Relaxed point defects in Ag2CdSiSeS3 (Cm)

Each is one defect in a periodic cell, named by the atoms that it adds and removes. Nearby atoms may have rearranged, and its site needn't be the most stable one. Unless it was free, the lattice is the bulk crystal's, which may come from another functional.

One interstitial H atom (Ag12Cd6HS18Se6Si6, charge +1), relaxed in r2SCAN:
49
Lattice="7.9661 -3.9378 -5.8251 -8.0442 3.9378 -5.8703 8.0052 7.8755 0.0226" pbc="T T T"
S 1.904 2.214 -10.225
S 5.899 6.168 -10.188
Cd 1.707 -0.032 -9.021
Si 1.87 3.901 -8.909
Cd 6.021 3.951 -8.926
Si 5.84 7.846 -8.863
S 4.114 -0.056 -7.754
S 0.186 3.949 -7.616
S 8.21 3.924 -7.617
S 4.143 7.78 -7.575
Se 3.737 3.77 -7.55
Se -4.345 3.975 -7.475
Se 7.606 0.022 -7.401
H 4.134 1.281 -7.444
Se 11.703 4.021 -7.415
Se 7.624 7.804 -7.428
Se -0.321 7.887 -7.405
Ag -0.112 2.092 -5.969
Ag 4.009 9.687 -5.958
Ag 11.981 1.851 -5.894
Ag 0.128 5.764 -5.855
Ag 4.045 5.834 -5.914
Ag -4 6.081 -5.861
Ag 7.939 -2.139 -5.849
Ag 3.966 -1.768 -5.801
Ag 8.093 2.165 -5.823
Ag 8.011 5.677 -5.813
Ag -0.008 10.013 -5.812
Ag 3.856 2.463 -5.289
S -1.983 5.64 -4.404
S 2.018 9.553 -4.372
S 5.947 -2.236 -4.281
S 1.775 1.72 -4.28
S 10.027 1.698 -4.274
S -2.065 2.19 -4.348
S 6.066 2.227 -4.27
S 5.988 5.631 -4.294
S 2.062 6.139 -4.298
S 9.964 6.17 -4.276
Si -1.987 3.93 -3.156
Si 1.899 -0.003 -3.006
Cd 5.96 -0.019 -2.977
Si 5.963 3.943 -2.976
Cd 9.949 3.941 -2.961
Cd 5.983 7.839 -2.984
Si 1.972 7.873 -3.045
Cd 1.923 3.953 -2.94
S 4.212 3.93 -1.752
S 0.191 -0.025 -1.732

One interstitial H atom (Ag12Cd6HS18Se6Si6, charge -1), loosely relaxed in r2SCAN:
49
Lattice="7.9661 -3.9378 -5.8251 -8.0442 3.9378 -5.8703 8.0052 7.8755 0.0226" pbc="T T T"
S 1.934 2.204 -10.17
S 5.958 6.153 -10.151
Si 1.879 3.917 -8.887
Si 5.902 7.853 -8.87
Cd 1.955 -0.017 -8.826
Cd 5.951 3.932 -8.768
S 0.123 3.892 -7.675
S 4.204 -0.027 -7.555
Se 11.399 3.922 -7.569
S 4.182 7.852 -7.601
Se 7.696 -0.021 -7.396
Se -4.383 3.928 -7.418
Se 3.642 3.906 -7.436
S 8.086 3.931 -7.387
Se -0.326 7.842 -7.384
Se 7.683 7.872 -7.425
Ag 12.067 2.035 -5.912
Ag 12.053 5.828 -5.933
Ag 4.109 6.034 -5.856
Ag 0.09 10.104 -5.853
Ag 8.002 -2.197 -5.844
Ag 4.01 1.804 -5.83
Ag 0.025 2.14 -5.847
Ag 0.097 5.598 -5.846
Ag -3.953 6.033 -5.808
Ag 4.126 9.649 -5.845
Ag 8.033 2.045 -5.724
Ag 8.052 5.814 -5.726
S 2.063 6.035 -4.352
S 2.06 9.67 -4.366
S 5.972 -2.244 -4.304
S 1.988 1.7 -4.294
S 10.057 1.695 -4.28
S -1.971 2.204 -4.276
S 5.964 2.213 -4.259
S -1.978 5.627 -4.296
S 10.067 6.151 -4.268
S 6.009 5.629 -4.234
H 0.111 7.853 -4.235
Si 1.324 7.856 -3.379
Si 1.9 -0.017 -3.019
Cd 5.879 -0.027 -2.993
Si -2.056 3.926 -3.013
Si 5.942 3.918 -2.956
Cd 9.933 3.921 -2.955
Cd 1.998 3.919 -2.946
Cd 5.734 7.86 -2.896
S 0.127 -0.009 -1.841
S 4.239 3.93 -1.67

One interstitial H atom (Ag24Cd12HS36Se12Si12, atomic moments summing to 0.7 μB), relaxed in r2SCAN:
97
Lattice="12.0468 0 5.8816 -0.0781 -7.8755 -11.6954 -0.0781 7.8755 -11.6954" pbc="T T T"
Cd 1.792 -0.002 -20.527
S 4.082 -0.002 -19.327
Se 7.576 0.001 -19.12
Ag -0.061 -2.159 -17.559
Ag 4 -1.796 -17.566
Ag 4.006 1.796 -17.571
Ag -0.066 2.149 -17.55
S 1.935 -1.728 -16.083
S 1.939 1.727 -16.086
S 5.923 -2.232 -15.994
S 5.923 2.235 -15.994
Si 1.834 0.001 -14.828
Cd 1.826 -3.92 -14.697
Cd 5.816 0.002 -14.683
Si 9.837 -0.002 -14.714
Cd 1.824 3.918 -14.702
S 0.026 -0.002 -13.72
S 4.101 -3.947 -13.47
S 8.099 -0.005 -13.467
S 4.101 3.954 -13.478
Se 7.605 -3.96 -13.271
Se 3.55 0.015 -13.299
Se 7.605 3.963 -13.272
Se 11.59 -0.001 -13.241
Ag -0.037 -5.989 -11.758
Ag -0.041 5.988 -11.757
Ag 3.968 -5.735 -11.689
Ag 3.978 -2.127 -11.73
Ag 7.94 -1.806 -11.709
Ag -0.028 -1.566 -11.677
Ag -0.024 1.559 -11.674
Ag 7.942 1.802 -11.72
Ag 3.987 2.16 -11.725
Ag 3.972 5.744 -11.696
H 0.361 -0.004 -10.825
S 5.956 -6.169 -10.175
S 1.93 -5.69 -10.171
S 1.97 -2.314 -10.185
S 9.923 -2.261 -10.194
S 5.923 -1.708 -10.172
S 5.927 1.706 -10.173
S 1.974 2.309 -10.187
S 9.918 2.257 -10.192
S 1.931 5.686 -10.174
S 5.954 6.168 -10.173
Cd 1.796 -0.003 -8.983
Cd 9.754 -0.003 -8.978
Si 1.891 -3.987 -8.878
Cd 5.887 -3.94 -8.865
Si 5.827 0 -8.882
Cd 5.888 3.936 -8.866
Si 1.892 3.983 -8.881
Si 9.882 -3.916 -8.838
Si 9.881 3.912 -8.837
S 4.069 -0.001 -7.678
S 0.153 -3.943 -7.635
S 8.144 -3.931 -7.605
S 0.153 3.933 -7.64
S 8.144 3.924 -7.603
Se 3.661 -3.934 -7.425
Se 11.65 -3.798 -7.357
Se 7.604 0 -7.436
Se 11.65 3.796 -7.359
Se 3.661 3.938 -7.427
Ag 0.015 -2.138 -5.881
Ag 3.975 -1.758 -5.866
Ag 3.979 1.758 -5.871
Ag 0.013 2.138 -5.875
Ag 8.021 -5.736 -5.846
Ag 7.993 -2.132 -5.844
Ag 7.985 2.126 -5.839
Ag 8.021 5.734 -5.85
S 9.99 -6.171 -4.311
S 5.952 -2.216 -4.327
S 1.957 -1.712 -4.304
S 9.929 -1.723 -4.278
S 1.959 1.715 -4.305
S 9.929 1.717 -4.281
S 5.947 2.219 -4.322
S 9.989 6.168 -4.311
Cd 9.934 -3.962 -2.982
Si 5.91 -3.92 -3.03
Si 1.903 0.002 -3.019
Cd 5.925 0 -2.994
Si 9.883 -0.002 -2.996
Si 5.907 3.924 -3.026
Cd 9.933 3.956 -2.985
S 0.19 0 -1.741
S 8.171 -0.003 -1.728
Se 3.685 0.005 -1.583
Se 11.673 0.001 -1.569
Ag 8.102 -1.809 0.04
Ag 8.104 1.807 0.036
S 10.064 -2.239 1.591
S 10.061 2.235 1.591
Si 5.964 0 2.813
Cd 9.983 -0.003 2.883
